Relaxed structures from a DFT study of the reaction O-H* + HfCp(NMe2)3 → O-Hf(C5H5)(NMe2)2* + HNMe2 (first ligand exchange) on hydroxylated monoclinic ZrO2(001), with 7.5 bridging OH per nm²

They can include metastable forms, forms that only their symmetry keeps from distorting, and reference structures, such as a clean host or a free molecule. Many lattices were held, and may come from another functional. Learned potentials proposed many of the starting structures, and made any amorphous part.

A free molecule (11 C, 23 H, 1 Hf and 3 N atoms), relaxed in r2SCAN+rVV10:
38
pbc="F F F"
Hf 0.126 0.236 -0.168
C 1.041 2.618 -0.219
C 2.142 1.772 -0.507
C 1.894 1.136 -1.741
C 0.636 1.588 -2.219
C 0.117 2.513 -1.283
H 0.923 3.236 0.661
H 3.011 1.623 0.12
H 2.536 0.419 -2.233
H 0.164 1.278 -3.142
H -0.833 3.024 -1.353
C 0.258 -1.161 2.423
N 0.693 0.076 1.787
C 1.475 0.858 2.715
H 1.115 -1.773 2.746
H -0.354 -0.956 3.316
H -0.344 -1.767 1.738
H 1.814 1.79 2.263
H 0.892 1.114 3.615
H 2.364 0.305 3.062
C -0.59 -2.586 -1.385
N 0.406 -1.658 -0.899
C 1.736 -2.219 -1
H -1.593 -2.165 -1.28
H -0.435 -2.842 -2.447
H -0.564 -3.536 -0.824
H 2.028 -2.423 -2.045
H 2.484 -1.543 -0.572
H 1.812 -3.173 -0.453
C -2.695 0.471 -1.267
N -1.906 0.338 -0.061
C -2.729 0.451 1.123
H -3.212 1.445 -1.32
H -2.069 0.376 -2.162
H -3.469 -0.311 -1.331
H -2.118 0.364 2.024
H -3.5 -0.335 1.153
H -3.255 1.419 1.163

A slab (11 C, 39 H, 1 Hf, 3 N, 72 O and 32 Zr atoms), relaxed in r2SCAN+rVV10 with the first 36 atoms held:
158
Lattice="10.2553 0 0 0 10.4642 0 0 0 30" pbc="T T F"
H 3.344 1.965 6.001
H 8.471 1.965 6.001
H 3.344 7.197 6
H 8.47 7.197 6.002
O 3.894 1.322 6.456
O 9.021 1.323 6.457
O 3.894 6.554 6.456
O 9.021 6.554 6.456
H 0.603 0.282 6.557
H 5.73 0.278 6.562
H 0.602 5.511 6.561
H 5.73 5.51 6.561
O 4.349 3.903 6.783
O 9.478 3.904 6.783
O 4.349 9.136 6.783
O 9.477 9.136 6.783
O 1.222 0.825 7.076
O 6.349 0.824 7.078
O 1.222 6.057 7.077
O 6.349 6.056 7.077
Zr 3.026 5.014 7.702
Zr 8.153 5.014 7.702
Zr 3.026 10.246 7.702
Zr 8.154 10.246 7.702
Zr 5.121 2.435 7.93
Zr 10.249 2.435 7.93
Zr 5.122 7.667 7.93
Zr 10.249 7.667 7.93
O 1.74 3.493 8.247
O 6.868 3.492 8.246
O 1.74 8.725 8.247
O 6.868 8.724 8.246
O 3.649 1.244 9.036
O 8.777 1.244 9.037
O 3.649 6.476 9.036
O 8.777 6.476 9.036
O 9.203 3.923 9.335
O 4.068 9.155 9.339
O 9.199 9.154 9.335
O 4.064 3.925 9.353
O 0.867 1.632 9.831
O 5.989 1.642 9.843
O 0.872 6.86 9.835
O 5.985 6.875 9.849
Zr 2.492 2.801 10.248
Zr 7.628 2.801 10.237
Zr 2.502 8.029 10.243
Zr 7.63 8.027 10.238
Zr 4.761 0.225 10.672
Zr 9.89 0.223 10.668
Zr 4.76 5.458 10.684
Zr 9.905 5.45 10.676
O 1.317 4.268 11.029
O 6.448 4.295 10.98
O 1.31 9.504 10.998
O 6.444 9.515 10.987
O 3.194 1.344 11.626
O 8.32 1.334 11.623
O 3.188 6.57 11.649
O 8.331 6.564 11.624
O 8.797 3.874 11.911
O 3.662 9.106 11.926
O 8.788 9.11 11.916
O 3.658 3.893 11.968
O 0.427 0.955 12.535
O 5.524 0.919 12.562
O 0.432 6.178 12.554
O 5.533 6.156 12.573
Zr 2.115 5.01 12.926
Zr 7.228 4.991 12.866
Zr 2.098 10.224 12.875
Zr 7.215 10.216 12.866
Zr 4.342 2.419 13.324
Zr 9.486 2.417 13.296
Zr 4.345 7.646 13.33
Zr 9.483 7.649 13.304
O 6.027 3.523 13.641
O 0.865 3.602 13.736
O 0.857 8.826 13.708
O 6.009 8.774 13.683
O 2.755 1.293 14.216
O 7.916 1.283 14.201
O 7.9 6.523 14.208
O 2.781 6.532 14.277
O 8.356 3.971 14.479
O 3.214 9.205 14.506
O 8.342 9.203 14.503
O 3.223 3.993 14.631
O 5.096 1.734 15.284
O 10.229 1.724 15.291
O 10.228 6.965 15.276
O 5.084 7.006 15.358
Zr 6.863 2.754 15.545
Zr 1.669 2.845 15.633
Zr 1.713 8.016 15.616
Zr 6.855 8.016 15.605
Zr 3.789 0.245 15.834
Zr 8.95 5.44 15.838
Zr 8.94 0.204 15.851
Zr 3.826 5.511 16.021
O 5.616 4.331 16.315
O 5.621 9.675 16.393
O 0.432 4.343 16.51
O 0.468 9.616 16.476
O 7.616 1.311 16.773
O 2.53 1.431 16.786
O 7.66 6.574 16.764
O 2.44 6.619 16.857
H 6.241 10.252 16.881
O 8.011 3.88 17.044
H 6.177 4.768 16.975
H 1.091 10.101 17.043
O 8.055 9.135 17.097
O 2.901 9.218 17.085
O 2.904 3.954 17.304
H 3.468 3.177 17.435
H 0.742 4.645 17.432
H 8.56 3.21 17.463
H 8.616 8.469 17.509
H 3.466 8.591 17.549
H 10.038 6.681 17.94
H 5.125 7.768 17.985
H 6.691 5.78 18.459
N 4.58 5.835 18.728
H 5.965 4.225 18.912
C 0.325 6.549 18.898
H 1.163 7.247 18.885
C 4.66 7.294 18.863
H 1.978 1.743 19.029
H 4.611 2.181 18.96
H 8.975 4.641 18.996
H 3.668 7.717 19.042
N 0.767 5.173 19.087
C 5.909 5.305 19.064
H 10.07 3.301 19.369
C 9.888 4.367 19.537
Hf 2.815 4.826 19.522
C 3.928 2.524 19.729
H 9.878 6.863 19.684
H 5.279 7.59 19.72
C 2.538 2.278 19.783
H 6.176 5.505 20.116
H 9.675 4.508 20.609
C 4.287 3.276 20.876
C 2.04 2.879 20.963
N 2.674 6.269 21.017
H 5.278 3.624 21.129
H 1.013 2.875 21.299
H 4.768 6.339 21.304
H 0.594 6.156 21.356
C 3.12 3.486 21.64
C 1.504 6.51 21.834
C 3.841 6.653 21.786
H 3.894 7.743 21.937
H 1.377 7.583 22.056
H 3.059 4.03 22.572
H 1.583 5.998 22.812
H 3.827 6.196 22.793

A slab (11 C, 39 H, 1 Hf, 3 N, 72 O and 32 Zr atoms), relaxed in r2SCAN+rVV10 with the first 36 atoms held:
158
Lattice="10.2553 0 0 0 10.4642 0 0 0 30" pbc="T T F"
H 3.344 1.965 6.001
H 8.471 1.965 6.001
H 3.344 7.197 6
H 8.47 7.197 6.002
O 3.894 1.322 6.456
O 9.021 1.323 6.457
O 3.894 6.554 6.456
O 9.021 6.554 6.456
H 0.603 0.282 6.557
H 5.73 0.278 6.562
H 0.602 5.511 6.561
H 5.73 5.51 6.561
O 4.349 3.903 6.783
O 9.478 3.904 6.783
O 4.349 9.136 6.783
O 9.477 9.136 6.783
O 1.222 0.825 7.076
O 6.349 0.824 7.078
O 1.222 6.057 7.077
O 6.349 6.056 7.077
Zr 3.026 5.014 7.702
Zr 8.153 5.014 7.702
Zr 3.026 10.246 7.702
Zr 8.154 10.246 7.702
Zr 5.121 2.435 7.93
Zr 10.249 2.435 7.93
Zr 5.122 7.667 7.93
Zr 10.249 7.667 7.93
O 1.74 3.493 8.247
O 6.868 3.492 8.246
O 1.74 8.725 8.247
O 6.868 8.724 8.246
O 3.649 1.244 9.036
O 8.777 1.244 9.037
O 3.649 6.476 9.036
O 8.777 6.476 9.036
O 9.201 3.924 9.335
O 4.068 9.157 9.342
O 9.198 9.152 9.337
O 4.066 3.924 9.354
O 0.866 1.636 9.833
O 5.99 1.639 9.84
O 0.868 6.867 9.835
O 5.988 6.87 9.845
Zr 2.492 2.802 10.248
Zr 7.625 2.803 10.236
Zr 2.501 8.029 10.243
Zr 7.628 8.028 10.241
Zr 4.759 0.23 10.673
Zr 9.895 0.218 10.668
Zr 4.761 5.46 10.686
Zr 9.899 5.454 10.671
O 1.326 4.288 11.005
O 6.439 4.284 10.994
O 1.315 9.503 10.997
O 6.44 9.515 10.99
O 3.193 1.347 11.627
O 8.319 1.334 11.624
O 3.189 6.573 11.648
O 8.33 6.566 11.622
O 8.789 3.875 11.908
O 3.666 9.112 11.937
O 8.787 9.112 11.924
O 3.657 3.894 11.979
O 0.422 0.938 12.53
O 5.528 0.936 12.563
O 0.427 6.176 12.555
O 5.54 6.169 12.565
Zr 2.102 5.005 12.91
Zr 7.23 4.997 12.875
Zr 2.106 10.227 12.884
Zr 7.207 10.211 12.873
Zr 4.339 2.417 13.337
Zr 9.461 2.393 13.278
Zr 4.349 7.653 13.33
Zr 9.491 7.656 13.311
O 0.867 3.56 13.662
O 5.997 3.569 13.688
O 0.871 8.83 13.717
O 6.014 8.769 13.684
O 2.774 1.272 14.216
O 7.883 1.278 14.21
O 7.927 6.517 14.207
O 2.777 6.528 14.27
O 8.356 3.952 14.484
O 3.226 9.206 14.544
O 8.345 9.195 14.515
O 3.187 3.981 14.651
O 10.215 1.688 15.252
O 5.103 1.753 15.304
O 0.005 6.987 15.289
O 5.112 6.969 15.332
Zr 6.855 2.794 15.578
Zr 1.56 2.905 15.628
Zr 1.726 8.048 15.626
Zr 6.876 7.989 15.612
Zr 9.031 5.404 15.836
Zr 8.912 0.211 15.855
Zr 3.767 0.305 15.865
Zr 3.816 5.501 15.943
O 0.442 4.343 16.407
O 5.621 4.379 16.398
O 5.59 9.647 16.387
O 0.449 9.618 16.49
O 7.628 1.351 16.79
O 2.561 1.571 16.809
O 7.723 6.582 16.773
O 2.564 6.692 16.871
H 6.198 10.181 16.929
H 6.198 4.847 17.024
O 8.034 3.906 17.087
O 8.026 9.154 17.119
O 2.874 9.294 17.147
H 1.052 10.074 17.099
H 8.59 3.199 17.432
H 3.463 3.261 17.491
O 3.05 4.14 17.506
H 8.598 8.479 17.499
H 3.468 8.646 17.543
H 1.076 5.01 18.025
H 5.158 7.646 18.097
H 9.811 6.677 18.428
H 6.934 6.036 18.676
H 1.189 7.302 18.801
H 2.629 1.733 19.022
H 9.224 4.484 19.036
N 0.967 5.214 19.035
H 5.213 2.436 19.068
C 0.424 6.587 19.1
C 4.774 7.314 19.074
H 0.235 3.24 19.156
N 4.906 5.872 19.25
H 3.727 7.622 19.171
H 6.484 4.463 19.33
C 6.312 5.536 19.426
C 10.197 4.243 19.477
Hf 3.199 4.82 19.691
C 3.119 2.271 19.824
C 4.48 2.651 19.837
H 5.346 7.867 19.835
H 0.089 6.821 20.109
H 6.674 5.857 20.421
H 10.096 4.248 20.563
C 2.518 2.771 21.004
C 4.721 3.371 21.039
N 2.728 6.176 21.222
H 1.481 2.654 21.289
H 5.661 3.8 21.352
H 4.746 6.751 21.504
H 0.73 5.585 21.598
C 3.51 3.436 21.759
C 3.785 6.782 22.014
C 1.554 6.123 22.064
H 1.189 7.131 22.325
H 3.556 7.833 22.255
H 3.365 3.929 22.71
H 1.766 5.614 23.024
H 3.909 6.261 22.982

A slab (11 C, 39 H, 1 Hf, 3 N, 72 O and 32 Zr atoms), relaxed in r2SCAN+rVV10 with the first 36 atoms held:
158
Lattice="10.2553 0 0 0 10.4642 0 0 0 30" pbc="T T F"
H 3.344 1.965 6.001
H 8.471 1.965 6.001
H 3.344 7.197 6
H 8.47 7.197 6.002
O 3.894 1.322 6.456
O 9.021 1.323 6.457
O 3.893 6.554 6.456
O 9.021 6.554 6.457
H 0.603 0.282 6.557
H 5.73 0.278 6.562
H 0.602 5.511 6.561
H 5.73 5.51 6.561
O 4.349 3.903 6.783
O 9.478 3.904 6.783
O 4.349 9.136 6.783
O 9.477 9.136 6.783
O 1.222 0.825 7.076
O 6.349 0.824 7.077
O 1.222 6.057 7.077
O 6.349 6.056 7.077
Zr 3.026 5.014 7.702
Zr 8.153 5.014 7.702
Zr 3.026 10.246 7.702
Zr 8.154 10.246 7.702
Zr 5.121 2.435 7.93
Zr 10.249 2.435 7.93
Zr 5.122 7.667 7.93
Zr 10.249 7.667 7.93
O 1.74 3.493 8.247
O 6.868 3.492 8.246
O 1.74 8.725 8.247
O 6.868 8.724 8.246
O 3.649 1.244 9.036
O 8.777 1.244 9.037
O 3.649 6.476 9.036
O 8.777 6.476 9.037
O 4.079 3.929 9.33
O 9.2 3.927 9.344
O 4.072 9.155 9.331
O 9.2 9.156 9.332
O 0.855 1.653 9.852
O 5.979 1.658 9.862
O 0.847 6.887 9.861
O 5.98 6.891 9.86
Zr 2.502 2.806 10.234
Zr 7.622 2.812 10.248
Zr 2.503 8.025 10.235
Zr 7.635 8.027 10.24
Zr 4.76 0.212 10.668
Zr 9.89 0.22 10.667
Zr 4.777 5.448 10.677
Zr 9.89 5.45 10.688
O 1.341 4.319 10.96
O 6.486 4.336 10.973
O 1.327 9.527 10.971
O 6.454 9.519 10.976
O 3.189 1.336 11.622
O 8.314 1.34 11.627
O 3.199 6.563 11.629
O 8.306 6.566 11.666
O 3.685 3.869 11.895
O 8.802 3.889 11.941
O 3.66 9.096 11.908
O 8.791 9.096 11.909
O 0.381 0.886 12.569
O 5.503 0.858 12.57
O 0.388 6.122 12.6
O 5.517 6.115 12.621
Zr 2.117 4.989 12.867
Zr 7.239 4.993 12.921
Zr 2.088 10.214 12.858
Zr 7.233 10.226 12.852
Zr 4.362 2.413 13.274
Zr 9.492 2.431 13.302
Zr 4.329 7.647 13.311
Zr 9.456 7.637 13.324
O 6.141 3.381 13.522
O 0.963 3.454 13.572
O 0.875 8.753 13.654
O 6.017 8.77 13.682
O 2.795 1.281 14.202
O 7.906 1.281 14.216
O 2.763 6.526 14.215
O 7.862 6.535 14.315
O 3.26 3.986 14.467
O 3.198 9.219 14.481
O 8.345 9.216 14.483
O 8.408 3.992 14.591
O 5.091 1.759 15.308
O 10.217 1.77 15.284
O 10.133 7.055 15.346
O 4.998 7.11 15.364
Zr 1.768 2.731 15.53
Zr 6.858 2.76 15.528
Zr 1.689 8.032 15.604
Zr 6.806 8.035 15.561
Zr 3.801 0.2 15.849
Zr 8.968 0.224 15.817
O 5.729 4.541 15.897
Zr 3.77 5.47 15.885
Zr 9.004 5.496 16.005
O 0.557 4.41 16.146
H 6.298 5.242 16.294
O 0.543 9.727 16.377
O 5.643 9.704 16.441
H 1.143 5.026 16.641
O 2.3 6.508 16.72
O 2.397 1.223 16.754
O 7.662 1.348 16.794
H 1.183 10.38 16.754
H 6.285 10.37 16.76
O 2.993 3.803 16.943
O 7.334 6.445 16.892
O 8.099 9.07 16.962
O 2.993 9.07 17.059
O 7.888 3.929 17.247
H 3.542 8.397 17.474
H 8.332 3.156 17.624
H 5.243 6.532 17.663
H 3.118 3.642 17.889
H 7.836 9.125 17.887
H 5.549 3.809 18.128
H 9.545 7.952 18.064
N 9.58 5.838 18.28
H 0.902 7.255 18.318
C 4.795 5.922 18.441
H 0.032 3.859 18.637
H 1.288 5.109 18.643
C 10.1 7.186 18.597
C 5.082 4.545 18.768
H 6.066 8.416 18.849
C 0.249 4.889 18.922
Hf 7.442 5.596 18.899
H 8.863 2.546 19.292
C 3.947 6.426 19.459
H 3.589 7.445 19.538
H 10.042 7.389 19.674
C 6.598 8.472 19.804
H 7.257 9.363 19.788
C 4.344 4.235 19.923
H 0.187 4.959 20.017
N 7.342 7.264 20.079
C 8.336 2.766 20.224
H 7.536 2.015 20.33
N 7.801 4.105 20.261
C 3.663 5.392 20.348
H 4.315 3.263 20.399
H 5.837 8.666 20.577
H 9.055 2.593 21.041
H 3.029 5.468 21.223
C 8.051 7.399 21.338
H 8.705 8.287 21.333
C 7.131 4.301 21.541
H 8.68 6.526 21.531
H 6.598 5.255 21.577
H 6.378 3.517 21.712
H 7.355 7.512 22.185
H 7.848 4.27 22.377

A slab (11 C, 39 H, 1 Hf, 3 N, 72 O and 32 Zr atoms), relaxed in r2SCAN+rVV10 with the first 36 atoms held:
158
Lattice="10.2553 0 0 0 10.4642 0 0 0 30" pbc="T T F"
H 3.344 1.965 6.001
H 8.471 1.965 6.001
H 3.344 7.197 6
H 8.47 7.197 6.002
O 3.894 1.322 6.456
O 9.021 1.323 6.457
O 3.893 6.554 6.456
O 9.021 6.554 6.457
H 0.603 0.282 6.557
H 5.73 0.278 6.562
H 0.602 5.511 6.561
H 5.73 5.51 6.561
O 4.349 3.903 6.783
O 9.478 3.904 6.783
O 4.349 9.136 6.783
O 9.477 9.136 6.783
O 1.222 0.825 7.076
O 6.349 0.824 7.077
O 1.222 6.057 7.077
O 6.349 6.056 7.077
Zr 3.026 5.014 7.702
Zr 8.153 5.014 7.702
Zr 3.026 10.246 7.702
Zr 8.154 10.246 7.702
Zr 5.121 2.435 7.93
Zr 10.249 2.435 7.93
Zr 5.122 7.667 7.93
Zr 10.249 7.667 7.93
O 1.74 3.493 8.247
O 6.868 3.492 8.246
O 1.74 8.725 8.247
O 6.868 8.724 8.246
O 3.649 1.244 9.036
O 8.777 1.244 9.037
O 3.649 6.476 9.036
O 8.777 6.476 9.037
O 4.079 3.929 9.331
O 9.2 3.927 9.343
O 4.072 9.155 9.33
O 9.199 9.156 9.332
O 0.854 1.655 9.854
O 5.98 1.656 9.86
O 0.846 6.889 9.862
O 5.981 6.889 9.859
Zr 2.502 2.806 10.235
Zr 7.622 2.811 10.247
Zr 2.503 8.024 10.235
Zr 7.635 8.026 10.24
Zr 4.759 0.213 10.668
Zr 9.889 0.219 10.667
Zr 4.777 5.447 10.677
Zr 9.89 5.45 10.689
O 1.342 4.322 10.959
O 6.484 4.333 10.975
O 1.328 9.528 10.969
O 6.451 9.515 10.978
O 3.188 1.335 11.623
O 8.314 1.34 11.624
O 3.199 6.563 11.629
O 8.304 6.565 11.67
O 3.684 3.869 11.897
O 8.802 3.889 11.937
O 3.66 9.095 11.907
O 8.79 9.094 11.907
O 0.378 0.882 12.571
O 5.503 0.858 12.569
O 0.385 6.118 12.605
O 5.518 6.116 12.621
Zr 2.118 4.991 12.87
Zr 7.237 4.991 12.923
Zr 2.087 10.212 12.857
Zr 7.23 10.222 12.851
Zr 4.359 2.412 13.275
Zr 9.494 2.434 13.298
Zr 4.33 7.648 13.311
Zr 9.451 7.635 13.327
O 6.137 3.383 13.525
O 0.97 3.448 13.566
O 0.872 8.749 13.651
O 6.015 8.77 13.691
O 2.793 1.28 14.203
O 7.91 1.281 14.206
O 2.765 6.529 14.214
O 7.853 6.532 14.328
O 3.261 3.987 14.474
O 3.196 9.219 14.479
O 8.342 9.21 14.479
O 8.408 3.995 14.582
O 5.093 1.752 15.306
O 10.215 1.778 15.285
O 10.121 7.059 15.35
O 4.996 7.107 15.366
Zr 1.767 2.732 15.53
Zr 6.861 2.754 15.522
Zr 1.683 8.03 15.599
Zr 6.805 8.024 15.573
Zr 3.802 0.197 15.848
Zr 8.971 0.222 15.801
O 5.733 4.534 15.913
Zr 3.767 5.471 15.895
Zr 8.997 5.495 16.012
O 0.555 4.415 16.134
H 6.293 5.233 16.33
O 0.547 9.729 16.372
O 5.643 9.698 16.451
H 1.145 5.059 16.595
O 2.261 6.491 16.707
H 1.187 10.384 16.746
H 6.288 10.378 16.74
O 2.396 1.219 16.753
O 7.646 1.32 16.777
O 3.007 3.789 16.947
O 7.333 6.434 16.934
O 8.117 9.074 16.951
O 2.995 9.059 17.054
O 7.917 3.89 17.225
H 3.568 8.407 17.469
H 8.412 3.15 17.605
H 5.116 6.621 17.638
H 3.097 3.621 17.892
H 7.86 9.195 17.87
H 5.54 3.895 18.096
H 9.47 7.936 18.095
N 9.603 5.827 18.299
C 4.679 5.962 18.384
H 0.851 7.327 18.377
H 1.333 5.091 18.519
C 10.05 7.194 18.638
H 0.057 3.862 18.731
H 6.531 8.325 18.726
C 5.171 4.655 18.775
C 0.324 4.907 18.907
Hf 7.488 5.487 18.94
H 6.911 2.389 19.18
C 3.858 6.429 19.427
H 3.394 7.408 19.476
H 9.953 7.385 19.718
C 6.715 8.313 19.805
H 8.454 1.9 19.899
C 7.565 2.543 20.042
C 4.557 4.348 20.011
H 0.385 5.065 19.99
H 7.474 9.078 20.056
N 7.925 3.933 20.203
N 7.089 6.988 20.253
H 5.769 8.63 20.268
C 3.771 5.438 20.41
H 4.669 3.41 20.541
H 7.039 2.161 20.933
H 3.205 5.507 21.33
H 9.634 3.472 21.37
C 8.728 4.1 21.398
H 9.053 5.138 21.524
C 6.866 6.868 21.682
H 5.831 7.149 21.928
H 7.011 5.842 22.017
H 8.164 3.816 22.302
H 7.538 7.525 22.259

A slab (11 C, 39 H, 1 Hf, 3 N, 72 O and 32 Zr atoms), relaxed in r2SCAN+rVV10 with the first 36 atoms held:
158
Lattice="10.2553 0 0 0 10.4642 0 0 0 30" pbc="T T F"
H 3.344 1.965 6.001
H 8.471 1.965 6.001
H 3.344 7.197 6
H 8.47 7.197 6.002
O 3.894 1.322 6.456
O 9.021 1.323 6.457
O 3.893 6.554 6.456
O 9.021 6.554 6.457
H 0.603 0.282 6.557
H 5.73 0.278 6.562
H 0.602 5.511 6.561
H 5.73 5.51 6.561
O 4.349 3.903 6.783
O 9.478 3.904 6.783
O 4.349 9.136 6.783
O 9.477 9.136 6.783
O 1.222 0.825 7.076
O 6.349 0.824 7.077
O 1.222 6.057 7.077
O 6.349 6.056 7.077
Zr 3.026 5.014 7.702
Zr 8.153 5.014 7.702
Zr 3.026 10.246 7.702
Zr 8.154 10.246 7.702
Zr 5.121 2.435 7.93
Zr 10.249 2.435 7.93
Zr 5.122 7.667 7.93
Zr 10.249 7.667 7.93
O 1.74 3.493 8.247
O 6.868 3.492 8.246
O 1.74 8.725 8.247
O 6.868 8.724 8.246
O 3.649 1.244 9.036
O 8.777 1.244 9.037
O 3.649 6.476 9.036
O 8.777 6.476 9.037
O 4.079 3.928 9.331
O 9.199 3.927 9.344
O 4.072 9.155 9.33
O 9.199 9.156 9.332
O 0.855 1.655 9.854
O 5.98 1.656 9.859
O 0.846 6.889 9.862
O 5.982 6.889 9.858
Zr 2.501 2.807 10.235
Zr 7.622 2.811 10.247
Zr 2.503 8.025 10.235
Zr 7.635 8.027 10.24
Zr 4.759 0.214 10.668
Zr 9.889 0.22 10.667
Zr 4.777 5.448 10.677
Zr 9.89 5.451 10.69
O 1.342 4.322 10.96
O 6.483 4.332 10.977
O 1.328 9.529 10.97
O 6.451 9.516 10.979
O 3.188 1.336 11.623
O 8.314 1.341 11.624
O 3.199 6.564 11.628
O 8.304 6.567 11.67
O 3.684 3.871 11.898
O 8.802 3.891 11.939
O 3.66 9.097 11.907
O 8.79 9.096 11.907
O 0.378 0.884 12.572
O 5.505 0.864 12.567
O 0.386 6.12 12.604
O 5.519 6.119 12.619
Zr 2.119 4.993 12.87
Zr 7.238 4.993 12.923
Zr 2.088 10.215 12.858
Zr 7.231 10.225 12.851
Zr 4.36 2.414 13.277
Zr 9.495 2.436 13.3
Zr 4.331 7.65 13.309
Zr 9.452 7.636 13.326
O 6.134 3.391 13.533
O 0.97 3.452 13.568
O 0.872 8.75 13.65
O 6.014 8.775 13.691
O 2.794 1.284 14.204
O 7.909 1.285 14.208
O 2.766 6.532 14.213
O 7.853 6.534 14.328
O 3.262 3.991 14.476
O 3.196 9.222 14.478
O 8.343 9.214 14.477
O 8.407 3.998 14.586
O 5.094 1.753 15.306
O 10.217 1.782 15.286
O 10.121 7.06 15.349
O 4.999 7.107 15.36
Zr 1.768 2.736 15.533
Zr 6.861 2.759 15.528
Zr 1.682 8.033 15.597
Zr 6.807 8.029 15.57
Zr 3.802 0.199 15.849
Zr 8.971 0.227 15.801
O 5.727 4.535 15.932
Zr 3.767 5.477 15.894
Zr 8.996 5.498 16.015
O 0.556 4.417 16.139
H 6.291 5.234 16.343
O 0.547 9.732 16.369
O 5.643 9.698 16.452
H 1.146 5.065 16.594
O 2.26 6.491 16.705
H 1.188 10.387 16.744
H 6.288 10.378 16.744
O 2.397 1.223 16.754
O 7.647 1.325 16.779
O 7.334 6.441 16.935
O 8.12 9.076 16.947
O 3.013 3.794 16.95
O 2.993 9.06 17.051
O 7.911 3.901 17.23
H 3.557 8.407 17.478
H 8.404 3.165 17.621
H 5.108 6.67 17.627
H 3.089 3.638 17.898
H 7.868 9.19 17.869
H 5.511 3.955 18.128
H 9.486 7.947 18.093
N 9.607 5.837 18.303
C 4.684 6.037 18.401
H 0.864 7.33 18.374
H 1.334 5.094 18.524
C 10.063 7.203 18.637
H 0.052 3.871 18.739
C 5.156 4.727 18.801
H 6.543 8.377 18.753
C 0.325 4.915 18.913
Hf 7.489 5.522 18.945
H 6.835 2.436 19.179
C 3.885 6.533 19.447
H 3.44 7.521 19.491
H 9.968 7.398 19.717
C 6.774 8.365 19.823
H 8.361 1.899 19.895
C 7.495 2.571 20.038
H 0.388 5.075 19.995
H 7.559 9.113 20.04
C 4.554 4.447 20.051
N 7.902 3.95 20.194
N 7.134 7.032 20.262
H 5.855 8.705 20.323
C 3.795 5.556 20.445
H 4.657 3.515 20.593
H 6.959 2.21 20.932
H 9.612 3.441 21.339
C 8.721 4.091 21.38
H 3.242 5.648 21.372
H 9.073 5.119 21.507
C 6.949 6.919 21.697
H 7.087 5.891 22.031
H 5.926 7.216 21.971
H 8.16 3.817 22.289
H 7.647 7.566 22.254
